Relaxed structures: Fm-3m Rh(111) on Pm-3m ZrRu(111)

3 cells of Rh(111) on 1 of ZrRu(111), with [11-2] along [10-1]; the film is strained by −1.0% and −1.0% in the plane and +0.7% along its normal. The learned potential PET-MAD placed the film on the substrate, for up to three pairs of terminations. DFT then relaxed up to 6 Å on each side of the interface, with the rest of the substrate held and the rest of the film rigid, and the same atoms of each slab alone.

The interface (Rh18Ru7Zr7), relaxed in r2SCAN+rVV10:
32
Lattice="4.602 0 0 -2.301 3.9854 0 0 0 38.4" pbc="T T F"
Zr 0.001 2.656 6.828
Ru 2.299 1.324 7.774
Zr 2.3 3.983 8.521
Ru -0.002 2.654 9.495
Zr 2.3 1.328 10.45
Ru 2.3 3.984 11.395
Zr 0 2.657 12.347
Ru 2.301 1.328 13.287
Zr 0.002 0 14.262
Ru 0.002 2.659 15.127
Zr 2.301 1.332 16.099
Ru -0.001 0.005 16.96
Zr 0.014 2.659 18.184
Ru 2.318 1.331 18.582
Rh 0.751 1.296 20.654
Rh -1.522 2.672 20.673
Rh 0.794 3.959 20.67
Rh 0.005 2.637 22.846
Rh 2.304 1.306 22.884
Rh 2.306 3.967 22.868
Rh 3.835 1.303 25.056
Rh 1.532 2.623 25.059
Rh -0.764 3.954 25.057
Rh 0.765 1.292 27.265
Rh 3.066 2.621 27.265
Rh 0.765 3.949 27.265
Rh 2.295 1.285 29.439
Rh -0.006 2.614 29.439
Rh 2.295 3.942 29.439
Rh 3.83 1.287 31.594
Rh 1.53 2.615 31.594
Rh -0.771 3.944 31.594

The strained slab of Fm-3m Rh(111) alone (Rh18), relaxed in r2SCAN+rVV10:
18
Lattice="4.602 0 0 -2.301 3.9854 0 0 0 24" pbc="T T F"
Rh 0.777 1.32 6.565
Rh -1.524 2.648 6.564
Rh 0.777 3.978 6.564
Rh 2.309 1.32 8.72
Rh 0.008 2.648 8.719
Rh -2.293 3.976 8.719
Rh -0.76 1.321 10.896
Rh 1.541 2.65 10.896
Rh -0.761 3.978 10.895
Rh 0.775 1.321 13.107
Rh -1.526 2.65 13.107
Rh 0.775 3.978 13.107
Rh 2.305 1.314 15.281
Rh 0.004 2.643 15.281
Rh 2.305 3.971 15.281
Rh 3.841 1.315 17.436
Rh 1.54 2.644 17.436
Rh -0.761 3.972 17.436

The interface (Rh18Ru7Zr7), relaxed in r2SCAN+rVV10:
32
Lattice="4.602 0 0 -2.301 3.9854 0 0 0 38.4" pbc="T T F"
Ru 2.299 1.32 6.918
Zr 2.302 3.979 7.482
Ru -0.001 2.655 8.503
Zr 2.302 1.326 9.379
Ru 2.3 3.983 10.316
Zr 0.001 2.657 11.249
Ru 2.301 1.328 12.211
Zr 0 0 13.15
Ru 0.004 2.658 14.088
Zr 2.307 1.331 15.029
Ru 0.005 0.003 15.909
Zr 0.009 2.663 16.932
Ru 2.312 1.334 17.824
Zr 0.013 0.009 18.656
Rh 2.941 0.01 20.53
Rh 0.85 1.462 20.534
Rh -1.463 2.547 20.539
Rh 0.006 0.003 22.704
Rh 2.306 1.329 22.797
Rh 0.005 2.659 22.771
Rh 1.543 2.661 24.947
Rh -0.762 1.319 24.953
Rh -0.772 3.978 24.956
Rh 0.769 1.319 27.156
Rh 3.07 2.647 27.156
Rh 0.769 3.976 27.156
Rh 2.299 1.311 29.329
Rh -0.002 2.64 29.329
Rh 2.299 3.968 29.329
Rh 3.835 1.313 31.484
Rh 1.534 2.641 31.484
Rh -0.767 3.97 31.484
